Relaxed structures from a DFT study of CH3NC(CH2)NCH3 adsorbed on Si-terminated CoSi2(111) precovered with 16.1 Si per nm²

They can include metastable forms and reference structures, such as a clean host or a free molecule. Learned potentials proposed many of the starting structures, and made any amorphous part.

A slab (C4Co36H8N2Si90), relaxed in rev-vdW-DF2 with the first 54 atoms held:
140
Lattice="11.3475 0 0 -5.6737 9.8272 0 0 0 30" pbc="T T F"
Si 0 2.184 6
Si 3.783 2.184 6
Si 7.565 2.184 6
Si -1.891 5.46 6
Si 1.891 5.46 6
Si 5.674 5.46 6
Si -3.782 8.735 6
Si 0 8.735 6
Si 3.783 8.735 6
Co 1.891 1.092 6.772
Co 5.674 1.092 6.772
Co 9.456 1.092 6.772
Co 0 4.368 6.772
Co 3.783 4.368 6.772
Co 7.565 4.368 6.772
Co -1.891 7.643 6.772
Co 1.891 7.643 6.772
Co 5.674 7.643 6.772
Si 0 0 7.544
Si 3.783 0 7.544
Si 7.565 0 7.544
Si -1.891 3.276 7.544
Si 1.891 3.276 7.544
Si 5.674 3.276 7.544
Si -3.783 6.552 7.544
Si 0 6.552 7.544
Si 3.783 6.552 7.544
Si 1.891 1.092 9.088
Si 5.674 1.092 9.088
Si 9.456 1.092 9.088
Si 0 4.368 9.088
Si 3.783 4.368 9.088
Si 7.565 4.368 9.088
Si -1.891 7.643 9.088
Si 1.891 7.643 9.088
Si 5.674 7.643 9.088
Co 0 0 9.861
Co 3.783 0 9.861
Co 7.565 0 9.861
Co -1.891 3.276 9.861
Co 1.891 3.276 9.861
Co 5.674 3.276 9.861
Co -3.783 6.552 9.861
Co 0 6.552 9.861
Co 3.783 6.552 9.861
Si 0 2.184 10.633
Si 3.783 2.184 10.633
Si 7.565 2.184 10.633
Si -1.891 5.46 10.633
Si 1.891 5.46 10.633
Si 5.674 5.46 10.633
Si -3.782 8.735 10.633
Si 0 8.735 10.633
Si 3.783 8.735 10.633
Si -1.874 3.278 12.185
Si 1.901 3.268 12.172
Si 5.695 3.272 12.171
Si -3.753 6.535 12.187
Si 0.006 6.535 12.185
Si 3.798 6.539 12.179
Si -5.656 9.821 12.18
Si -1.875 9.813 12.173
Si 1.904 9.823 12.18
Co 3.798 2.175 12.926
Co 5.702 5.452 12.949
Co -3.76 8.719 12.945
Co 0.008 8.719 12.948
Co 3.797 8.728 12.943
Co 0.009 2.186 12.953
Co 7.584 2.188 12.955
Co -1.875 5.449 13.005
Co 1.895 5.448 12.951
Si 1.895 1.082 13.68
Si 5.693 1.082 13.681
Si 9.467 1.083 13.705
Si 3.797 4.37 13.674
Si -1.88 7.634 13.748
Si 1.905 7.638 13.697
Si 5.684 7.64 13.698
Si 0.009 4.362 13.758
Si 7.579 4.363 13.756
Si -0.029 2.181 15.237
Si 3.79 2.185 15.177
Si 7.597 2.184 15.24
Si 1.886 5.481 15.233
Si 5.703 5.49 15.232
Si -3.793 8.711 15.226
Si 0.018 8.707 15.231
Si 3.784 8.735 15.235
Si -1.885 5.453 15.314
Co 1.89 1.091 16.039
Co 5.679 1.085 16.042
Co 3.808 4.377 16.028
Co 9.458 1.091 16.069
Co 1.892 7.639 16.053
Co 5.686 7.65 16.057
Co 0.025 4.352 16.178
Co 7.561 4.362 16.174
Co -1.888 7.657 16.154
Si 3.786 0.021 16.545
Si 1.932 3.269 16.546
Si 5.667 3.261 16.558
Si 3.791 6.57 16.741
Si 9.458 3.258 16.841
Si 0.013 6.555 16.824
Si 7.556 6.563 16.831
Si 1.898 9.818 16.752
Si 5.661 9.822 16.752
Si 1.822 1.031 18.32
Si 5.659 1.101 18.336
Si 3.711 4.414 18.306
Si 9.427 1.079 18.389
Si 1.859 7.643 18.366
Si 5.65 7.651 18.37
Si -0.052 4.356 18.538
Si 7.514 4.381 18.533
Si -1.911 7.62 18.499
Si 3.74 0.064 19.312
Si 1.901 3.169 19.304
Si 5.505 3.286 19.349
Si 3.751 6.586 19.384
Si 1.862 9.807 19.394
Si 5.618 9.803 19.441
Si 9.396 3.23 19.496
Si 0.004 6.566 19.494
Si 7.503 6.584 19.499
N 2.652 3.003 20.962
C 3.773 2.204 21.127
N 5.001 2.815 21.1
C 3.635 0.741 21.187
H 1.703 4.787 21.549
H 2.668 0.418 21.594
H 6.466 1.282 21.556
H 3.481 4.9 21.609
H 4.468 0.254 21.712
C 2.624 4.235 21.785
C 6.097 2.258 21.914
H 6.94 2.963 21.884
H 2.596 3.947 22.848
H 5.758 2.159 22.956

A slab (C4Co36H8N2Si90), relaxed in rev-vdW-DF2 with the first 54 atoms held:
140
Lattice="11.3475 0 0 -5.6737 9.8272 0 0 0 30" pbc="T T F"
Si 0 2.184 6
Si 3.783 2.184 6
Si 7.565 2.184 6
Si -1.891 5.46 6
Si 1.891 5.46 6
Si 5.674 5.46 6
Si -3.782 8.735 6
Si 0 8.735 6
Si 3.783 8.735 6
Co 1.891 1.092 6.772
Co 5.674 1.092 6.772
Co 9.456 1.092 6.772
Co 0 4.368 6.772
Co 3.783 4.368 6.772
Co 7.565 4.368 6.772
Co -1.891 7.643 6.772
Co 1.891 7.643 6.772
Co 5.674 7.643 6.772
Si 0 0 7.544
Si 3.783 0 7.544
Si 7.565 0 7.544
Si -1.891 3.276 7.544
Si 1.891 3.276 7.544
Si 5.674 3.276 7.544
Si -3.783 6.552 7.544
Si 0 6.552 7.544
Si 3.783 6.552 7.544
Si 1.891 1.092 9.088
Si 5.674 1.092 9.088
Si 9.456 1.092 9.088
Si 0 4.368 9.088
Si 3.783 4.368 9.088
Si 7.565 4.368 9.088
Si -1.891 7.643 9.088
Si 1.891 7.643 9.088
Si 5.674 7.643 9.088
Co 0 0 9.861
Co 3.783 0 9.861
Co 7.565 0 9.861
Co -1.891 3.276 9.861
Co 1.891 3.276 9.861
Co 5.674 3.276 9.861
Co -3.783 6.552 9.861
Co 0 6.552 9.861
Co 3.783 6.552 9.861
Si 0 2.184 10.633
Si 3.783 2.184 10.633
Si 7.565 2.184 10.633
Si -1.891 5.46 10.633
Si 1.891 5.46 10.633
Si 5.674 5.46 10.633
Si -3.782 8.735 10.633
Si 0 8.735 10.633
Si 3.783 8.735 10.633
Si -1.876 3.264 12.182
Si 1.904 3.263 12.174
Si 5.694 3.264 12.178
Si -3.755 6.547 12.182
Si 3.799 6.548 12.171
Si 0.004 6.552 12.179
Si -5.658 9.815 12.181
Si -1.875 9.803 12.184
Si 1.91 9.817 12.181
Co 3.8 2.155 12.935
Co 1.889 5.461 12.932
Co 5.705 5.461 12.936
Co 0.016 2.172 12.952
Co 7.579 2.173 12.957
Co -1.876 5.448 12.964
Co -3.772 8.725 12.964
Co 0.019 8.734 12.969
Co 3.799 8.724 12.958
Si 3.792 4.362 13.627
Si 1.899 1.076 13.72
Si 5.693 1.081 13.732
Si 9.468 1.084 13.71
Si 0.002 4.357 13.716
Si 7.585 4.359 13.72
Si -1.878 7.637 13.726
Si 1.899 7.645 13.719
Si 5.689 7.644 13.729
Si 3.787 2.13 15.204
Si -0.019 2.16 15.237
Si 7.596 2.166 15.245
Si 1.847 5.485 15.201
Si 5.719 5.486 15.206
Si 3.789 8.759 15.244
Si -1.886 5.458 15.263
Si -3.783 8.728 15.265
Si 0.007 8.743 15.27
Co 3.772 4.372 15.934
Co 1.895 1.088 16.108
Co 5.681 1.109 16.138
Co 9.461 1.088 16.08
Co -0.001 4.356 16.098
Co 7.567 4.364 16.105
Co -1.888 7.649 16.072
Co 1.893 7.647 16.105
Co 5.669 7.639 16.132
Si 1.896 3.278 16.526
Si 5.657 3.3 16.522
Si 3.774 6.542 16.54
Si -0.002 0.003 16.807
Si 7.579 0.002 16.811
Si 9.457 3.262 16.798
Si -3.771 6.547 16.811
Si 0.003 6.545 16.792
Si -1.885 9.824 16.813
Si 3.8 4.34 18.148
Si 1.942 1.025 18.438
Si 9.488 1.061 18.4
Si 0.027 4.333 18.435
Si 7.589 4.341 18.44
Si -1.851 7.615 18.386
Si 1.952 7.585 18.449
Si 5.692 1.005 18.48
Si 5.754 7.633 18.473
Si 2.012 3.253 19.29
Si 5.59 3.255 19.286
Si 3.895 6.412 19.33
Si 0.018 6.523 19.422
Si -1.858 3.223 19.461
Si -3.691 6.526 19.452
Si -1.865 9.735 19.499
Si -5.644 9.819 19.484
Si 1.957 9.774 19.466
N 5.081 3.838 20.927
C 3.818 4.388 21.135
N 3.714 5.756 21.076
C 2.641 3.525 21.197
H 2.85 2.524 21.598
H 7.092 3.861 21.551
H 1.677 6.296 21.574
H 1.778 3.986 21.697
C 6.141 4.338 21.831
H 6.269 5.429 21.773
C 2.718 6.444 21.913
H 2.927 7.523 21.881
H 5.9 4.051 22.866
H 2.814 6.097 22.952

A slab (C4Co36H8N2Si90), relaxed in rev-vdW-DF2 with the first 54 atoms held:
140
Lattice="11.3475 0 0 -5.6737 9.8272 0 0 0 30" pbc="T T F"
Si 0 2.184 6
Si 3.783 2.184 6
Si 7.565 2.184 6
Si -1.891 5.46 6
Si 1.891 5.46 6
Si 5.674 5.46 6
Si -3.782 8.735 6
Si 0 8.735 6
Si 3.783 8.735 6
Co 1.891 1.092 6.772
Co 5.674 1.092 6.772
Co 9.456 1.092 6.772
Co 0 4.368 6.772
Co 3.783 4.368 6.772
Co 7.565 4.368 6.772
Co -1.891 7.643 6.772
Co 1.891 7.643 6.772
Co 5.674 7.643 6.772
Si 0 0 7.544
Si 3.783 0 7.544
Si 7.565 0 7.544
Si -1.891 3.276 7.544
Si 1.891 3.276 7.544
Si 5.674 3.276 7.544
Si -3.783 6.552 7.544
Si 0 6.552 7.544
Si 3.783 6.552 7.544
Si 1.891 1.092 9.088
Si 5.674 1.092 9.088
Si 9.456 1.092 9.088
Si 0 4.368 9.088
Si 3.783 4.368 9.088
Si 7.565 4.368 9.088
Si -1.891 7.643 9.088
Si 1.891 7.643 9.088
Si 5.674 7.643 9.088
Co 0 0 9.861
Co 3.783 0 9.861
Co 7.565 0 9.861
Co -1.891 3.276 9.861
Co 1.891 3.276 9.861
Co 5.674 3.276 9.861
Co -3.783 6.552 9.861
Co 0 6.552 9.861
Co 3.783 6.552 9.861
Si 0 2.184 10.633
Si 3.783 2.184 10.633
Si 7.565 2.184 10.633
Si -1.891 5.46 10.633
Si 1.891 5.46 10.633
Si 5.674 5.46 10.633
Si -3.782 8.735 10.633
Si 0 8.735 10.633
Si 3.783 8.735 10.633
Si -1.867 3.262 12.182
Si 1.921 3.256 12.184
Si 5.697 3.261 12.181
Si -3.764 6.546 12.185
Si 0.024 6.54 12.181
Si 3.814 6.539 12.179
Si -5.641 9.803 12.186
Si -1.865 9.812 12.184
Si 1.916 9.811 12.18
Co 0.027 2.16 12.938
Co 7.587 2.17 12.946
Co 1.922 5.447 12.93
Co -1.878 5.457 12.942
Co 3.809 8.719 12.947
Co 3.803 2.168 12.953
Co 5.693 5.448 12.954
Co -3.75 8.726 12.978
Co 0.019 8.72 12.952
Si 1.912 1.08 13.736
Si 5.695 1.083 13.706
Si 9.47 1.075 13.702
Si 0.012 4.355 13.667
Si 3.809 4.356 13.71
Si 7.575 4.355 13.707
Si -1.874 7.637 13.743
Si 1.915 7.639 13.699
Si 5.696 7.633 13.722
Si -0.008 2.145 15.221
Si 3.82 2.161 15.242
Si 7.573 2.171 15.244
Si -1.92 5.448 15.225
Si 1.937 5.467 15.199
Si 3.808 8.723 15.247
Si 0.017 8.754 15.24
Si 5.684 5.458 15.255
Si -3.749 8.734 15.286
Co -0.004 4.361 15.995
Co 1.908 1.11 16.123
Co 5.688 1.085 16.064
Co 9.468 1.075 16.051
Co 3.787 4.359 16.083
Co 7.563 4.361 16.059
Co -1.854 7.628 16.14
Co 1.91 7.631 16.059
Co 5.7 7.642 16.065
Si 1.884 3.294 16.544
Si 0.029 6.53 16.534
Si 9.447 3.258 16.741
Si 3.802 -0.001 16.822
Si 5.681 3.264 16.787
Si -3.767 6.539 16.812
Si 3.805 6.552 16.797
Si -5.663 9.825 16.801
Si 1.903 9.817 16.778
Si -0.022 4.287 18.259
Si 5.694 1.074 18.387
Si 9.459 1.052 18.372
Si 7.564 4.342 18.382
Si 3.812 4.373 18.41
Si 1.91 7.609 18.383
Si 5.715 7.639 18.39
Si 1.902 1.082 18.469
Si -1.834 7.574 18.5
Si 1.87 3.33 19.337
Si 5.694 3.247 19.439
Si 9.453 3.232 19.382
Si 0.089 6.365 19.368
Si 7.563 6.507 19.449
Si 3.83 6.566 19.413
Si -1.858 9.802 19.434
Si 1.904 9.795 19.419
Si 5.666 9.802 19.449
C 1.396 3.761 21.15
N 0.386 6.078 21.09
H 0.368 3.371 21.251
H -0.729 7.804 21.547
C 1.415 5.219 21.572
H 2.041 3.18 21.824
C 0.163 7.279 21.923
H 1.024 7.966 21.913
H 3.973 4.504 22.24
N 2.228 5.708 22.432
C 3.283 4.903 23.009
H -0.01 6.97 22.963
H 2.894 4.045 23.589
H 3.873 5.526 23.694

A slab (C4Co36H8N2Si90), relaxed in rev-vdW-DF2 with the first 54 atoms held:
140
Lattice="11.3475 0 0 -5.6737 9.8272 0 0 0 30" pbc="T T F"
Si 0 2.184 6
Si 3.783 2.184 6
Si 7.565 2.184 6
Si -1.891 5.46 6
Si 1.891 5.46 6
Si 5.674 5.46 6
Si -3.782 8.735 6
Si 0 8.735 6
Si 3.783 8.735 6
Co 1.891 1.092 6.772
Co 5.674 1.092 6.772
Co 9.456 1.092 6.772
Co 0 4.368 6.772
Co 3.783 4.368 6.772
Co 7.565 4.368 6.772
Co -1.891 7.643 6.772
Co 1.891 7.643 6.772
Co 5.674 7.643 6.772
Si 0 0 7.544
Si 3.783 0 7.544
Si 7.565 0 7.544
Si -1.891 3.276 7.544
Si 1.891 3.276 7.544
Si 5.674 3.276 7.544
Si -3.783 6.552 7.544
Si 0 6.552 7.544
Si 3.783 6.552 7.544
Si 1.891 1.092 9.088
Si 5.674 1.092 9.088
Si 9.456 1.092 9.088
Si 0 4.368 9.088
Si 3.783 4.368 9.088
Si 7.565 4.368 9.088
Si -1.891 7.643 9.088
Si 1.891 7.643 9.088
Si 5.674 7.643 9.088
Co 0 0 9.861
Co 3.783 0 9.861
Co 7.565 0 9.861
Co -1.891 3.276 9.861
Co 1.891 3.276 9.861
Co 5.674 3.276 9.861
Co -3.783 6.552 9.861
Co 0 6.552 9.861
Co 3.783 6.552 9.861
Si 0 2.184 10.633
Si 3.783 2.184 10.633
Si 7.565 2.184 10.633
Si -1.891 5.46 10.633
Si 1.891 5.46 10.633
Si 5.674 5.46 10.633
Si -3.782 8.735 10.633
Si 0 8.735 10.633
Si 3.783 8.735 10.633
Si -1.887 3.276 12.18
Si 1.908 3.27 12.171
Si 5.704 3.275 12.181
Si -3.765 6.529 12.184
Si 0.017 6.541 12.181
Si 3.799 6.54 12.181
Si -5.661 9.812 12.175
Si -1.872 9.813 12.178
Si 1.907 9.814 12.182
Co -0.003 2.183 12.931
Co 3.817 2.184 12.931
Co -3.767 8.706 12.941
Co 7.581 2.172 12.964
Co 1.907 5.447 12.953
Co -1.874 5.457 12.968
Co 5.688 5.455 12.966
Co 0.012 8.721 12.957
Co 3.8 8.721 12.956
Si 1.903 1.087 13.625
Si 5.695 1.08 13.716
Si 9.459 1.08 13.716
Si 0.007 4.368 13.718
Si 3.8 4.368 13.718
Si 7.578 4.359 13.728
Si -1.875 7.63 13.735
Si 1.904 7.634 13.71
Si 5.682 7.628 13.735
Si -0.042 2.209 15.198
Si 3.837 2.211 15.198
Si 1.898 5.483 15.237
Si -3.778 8.686 15.212
Si 0.028 8.711 15.245
Si 3.765 8.709 15.244
Si 7.571 2.177 15.262
Si -1.886 5.461 15.268
Si 5.679 5.462 15.268
Co 1.897 1.118 15.93
Co 5.681 1.084 16.099
Co 9.459 1.081 16.097
Co 0.005 4.371 16.102
Co 3.79 4.372 16.106
Co 7.571 4.37 16.075
Co 1.897 7.637 16.08
Co -1.888 7.654 16.141
Co 5.681 7.652 16.141
Si 0.02 0.022 16.526
Si 3.772 0.024 16.522
Si 1.897 3.284 16.534
Si 5.68 3.264 16.798
Si 9.459 3.263 16.795
Si 0.012 6.549 16.807
Si 3.779 6.55 16.808
Si 7.568 6.536 16.828
Si 1.895 9.809 16.798
Si 1.889 1.037 18.137
Si 5.644 0.989 18.438
Si 9.476 0.989 18.438
Si -0.002 4.274 18.44
Si 3.782 4.274 18.445
Si 7.562 4.263 18.392
Si 1.889 7.56 18.4
Si -1.918 7.466 18.48
Si 5.691 7.465 18.481
Si -5.526 9.696 19.257
Si -2.051 9.695 19.261
Si 1.889 3.096 19.352
Si 5.689 3.176 19.432
Si 9.436 3.179 19.428
Si 0.028 6.441 19.48
Si 3.747 6.441 19.485
Si 7.561 6.359 19.529
Si 1.886 9.718 19.451
N 0.689 0.378 20.929
N 3.09 0.375 20.937
C 1.89 1.031 21.134
C 1.889 2.486 21.317
H -0.891 1.728 21.561
H 4.672 1.731 21.553
H 4.474 9.812 21.743
C -0.424 0.761 21.823
C 4.204 0.768 21.825
H 0.986 2.914 21.766
H 2.792 2.916 21.768
H -0.695 9.817 21.752
H -0.07 0.793 22.863
H 3.85 0.812 22.865

A slab (C4Co36H8N2Si90), relaxed in rev-vdW-DF2 with the first 54 atoms held:
140
Lattice="11.3475 0 0 -5.6737 9.8272 0 0 0 30" pbc="T T F"
Si 0 2.184 6
Si 3.783 2.184 6
Si 7.565 2.184 6
Si -1.891 5.46 6
Si 1.891 5.46 6
Si 5.674 5.46 6
Si -3.782 8.735 6
Si 0 8.735 6
Si 3.783 8.735 6
Co 1.891 1.092 6.772
Co 5.674 1.092 6.772
Co 9.456 1.092 6.772
Co 0 4.368 6.772
Co 3.783 4.368 6.772
Co 7.565 4.368 6.772
Co -1.891 7.643 6.772
Co 1.891 7.643 6.772
Co 5.674 7.643 6.772
Si 0 0 7.544
Si 3.783 0 7.544
Si 7.565 0 7.544
Si -1.891 3.276 7.544
Si 1.891 3.276 7.544
Si 5.674 3.276 7.544
Si -3.783 6.552 7.544
Si 0 6.552 7.544
Si 3.783 6.552 7.544
Si 1.891 1.092 9.088
Si 5.674 1.092 9.088
Si 9.456 1.092 9.088
Si 0 4.368 9.088
Si 3.783 4.368 9.088
Si 7.565 4.368 9.088
Si -1.891 7.643 9.088
Si 1.891 7.643 9.088
Si 5.674 7.643 9.088
Co 0 0 9.861
Co 3.783 0 9.861
Co 7.565 0 9.861
Co -1.891 3.276 9.861
Co 1.891 3.276 9.861
Co 5.674 3.276 9.861
Co -3.783 6.552 9.861
Co 0 6.552 9.861
Co 3.783 6.552 9.861
Si 0 2.184 10.633
Si 3.783 2.184 10.633
Si 7.565 2.184 10.633
Si -1.891 5.46 10.633
Si 1.891 5.46 10.633
Si 5.674 5.46 10.633
Si -3.782 8.735 10.633
Si 0 8.735 10.633
Si 3.783 8.735 10.633
Si -1.861 3.261 12.184
Si 1.919 3.26 12.184
Si 5.695 3.257 12.18
Si -3.757 6.538 12.179
Si 0.035 6.542 12.186
Si 3.794 6.536 12.183
Si -5.648 9.815 12.181
Si -1.864 9.813 12.18
Si 1.917 9.805 12.181
Co 7.587 2.161 12.933
Co 5.683 5.448 12.937
Co -1.855 5.451 12.941
Co -3.758 8.723 12.946
Co 3.802 8.723 12.95
Co 0.025 2.175 12.953
Co 3.807 2.17 12.954
Co 1.908 5.437 12.973
Co 0.026 8.728 12.956
Si 1.91 1.077 13.708
Si 5.688 1.076 13.723
Si 9.479 1.074 13.706
Si 0.019 4.355 13.741
Si 3.794 4.356 13.73
Si 7.582 4.364 13.658
Si -1.869 7.641 13.708
Si 1.908 7.629 13.722
Si 5.691 7.64 13.699
Si 7.58 2.141 15.203
Si 0.041 2.16 15.242
Si 3.777 2.159 15.242
Si -1.854 5.491 15.224
Si 5.669 5.489 15.218
Si -3.764 8.733 15.244
Si 3.788 8.722 15.247
Si 1.898 5.435 15.281
Si 0.023 8.735 15.259
Co 7.579 4.383 15.978
Co 5.678 7.646 16.046
Co 1.91 1.083 16.066
Co 5.697 1.104 16.112
Co 9.468 1.085 16.071
Co -0.007 4.34 16.136
Co 3.801 4.348 16.107
Co 1.901 7.627 16.066
Co -1.864 7.65 16.061
Si 5.705 3.292 16.536
Si 9.435 3.269 16.534
Si -3.768 6.57 16.737
Si 1.902 3.258 16.823
Si 0.008 6.538 16.812
Si 3.797 6.54 16.794
Si -5.656 9.82 16.776
Si -1.877 9.823 16.796
Si 1.909 9.805 16.809
Si 7.585 4.388 18.237
Si 1.923 1.05 18.388
Si 5.722 1.007 18.442
Si 9.476 1.02 18.389
Si -1.865 7.617 18.388
Si 1.915 7.576 18.39
Si 5.695 7.614 18.365
Si -0.017 4.32 18.494
Si 3.858 4.304 18.459
Si 5.849 3.205 19.348
Si 9.313 3.211 19.345
Si 1.921 3.222 19.433
Si 3.823 6.517 19.426
Si 7.583 6.517 19.379
Si 1.941 9.726 19.448
Si -5.63 9.769 19.419
Si 0.016 6.529 19.454
Si -1.876 9.774 19.451
N 8.653 3.069 20.956
N 6.257 3.44 21.06
H 10.064 1.579 21.452
C 7.551 3.824 21.479
H 4.229 3.317 21.608
C 5.15 3.816 21.947
C 9.318 2.215 21.952
H 4.961 4.904 21.957
H 8.579 1.559 22.44
C 7.773 4.78 22.407
H -1.514 2.811 22.724
H -2.556 4.99 22.728
H 6.97 5.35 22.867
H 5.375 3.485 22.973
